Relaxed surfaces of LuCo3CuB (P6/mmm)

Miller indices refer to the conventional cell with roughly a = 4.9 Å, c = 6.9 Å. A slab's termination, or an adsorbate's site, needn't be the most stable one. Unless it was free, the lattice is the bulk crystal's, which may come from another functional.

A (10-10) slab (4 B, 12 Co, 4 Cu and 4 Lu atoms, net moment 12.1 μB), relaxed in r2SCAN with the first 12 atoms held:
24
Lattice="4.9443 0 0 0 6.8668 0 0 0 22.3765" pbc="T T F"
Cu 2.472 0 6.492
B 2.472 3.433 6.525
Co 1.263 2.059 7.105
Co 3.682 2.059 7.105
Co 1.263 4.808 7.105
Co 3.682 4.808 7.105
Cu 0 0 7.589
B 0 3.433 7.792
Lu 2.472 0 9.225
Co 0 2.009 9.225
Lu 2.472 3.433 9.225
Co 0 4.858 9.225
Cu 0 0 10.58
B 0 3.433 10.675
Co 1.235 2.009 11.397
Co 3.71 2.009 11.397
Co 1.235 4.858 11.397
Co 3.71 4.858 11.397
Cu 2.472 0 11.96
B 2.472 3.433 12.19
Lu 0 0 13.228
Co 2.472 1.933 13.472
Lu 0 3.433 13.458
Co 2.472 4.934 13.472

A (10-10) slab (4 B, 12 Co, 4 Cu and 4 Lu atoms, net moment 12 μB), relaxed in r2SCAN with the first 12 atoms held:
24
Lattice="4.9443 0 0 0 6.8668 0 0 0 22.3765" pbc="T T F"
Co 2.472 1.943 6.426
Co 2.472 4.924 6.426
Lu 0 3.433 6.451
Lu 0 0 6.614
B 2.472 3.433 7.719
Cu 2.472 0 7.915
Co 1.236 2.009 8.511
Co 3.708 2.009 8.511
Co 1.236 4.858 8.511
Co 3.708 4.858 8.511
Cu 0 0 9.225
B 0 3.433 9.225
Lu 2.472 3.433 10.587
Lu 2.472 0 10.719
Co 0 1.981 10.671
Co 0 4.886 10.671
B 0 3.433 12.081
Cu 0 0 12.34
Co 1.264 2.059 12.768
Co 3.681 2.059 12.768
Co 1.264 4.808 12.768
Co 3.681 4.808 12.768
B 2.472 3.433 13.332
Cu 2.472 0 13.423

A (10-10) slab with S added as an adsorbate (8 B, 24 Co, 8 Cu, 8 Lu and 1 S atoms, net moment 23.9 μB), relaxed in r2SCAN with the first 24 atoms held:
49
Lattice="4.9443 6.8668 0 -4.9443 6.8668 0 0 0 22.3765" pbc="T T F"
B -2.472 3.433 6.525
B 2.472 3.433 6.525
Cu -2.472 6.867 6.492
Cu 2.472 6.867 6.492
Co -1.263 2.059 7.105
Co 1.263 2.059 7.105
Co -1.263 4.808 7.105
Co 1.263 4.808 7.105
Co -1.263 8.926 7.105
Co 1.263 8.926 7.105
Co -1.263 11.674 7.105
Co 1.263 11.674 7.105
Cu 0 0 7.589
Cu 0 6.867 7.589
B 0 3.433 7.792
B 0 10.3 7.792
Co 0 2.009 9.225
Lu -2.472 3.433 9.225
Lu 2.472 3.433 9.225
Co 0 4.858 9.225
Lu -2.472 6.867 9.225
Lu 2.472 6.867 9.225
Co 0 8.876 9.225
Co 0 11.725 9.225
Cu -4.941 6.867 10.601
Cu -0.004 6.867 10.601
B 0 3.434 10.668
B 0 10.3 10.668
Co -1.235 2.015 11.409
Co 1.235 2.036 11.399
Co -1.235 4.832 11.399
Co 1.235 4.852 11.409
Co -1.235 8.903 11.399
Co 1.235 8.882 11.409
Co -1.235 11.719 11.409
Co 1.235 11.698 11.399
Cu -2.472 6.867 11.881
Cu 2.472 6.867 11.965
B -2.472 3.469 12.231
B -2.472 10.266 12.232
Lu -4.891 6.867 13.263
Lu -0.053 6.867 13.263
Lu 0 3.434 13.442
Lu 0 10.301 13.442
Co 2.472 4.947 13.47
Co -2.472 4.992 13.53
Co -2.472 8.742 13.531
Co 2.472 8.788 13.469
S -2.472 6.867 14.698
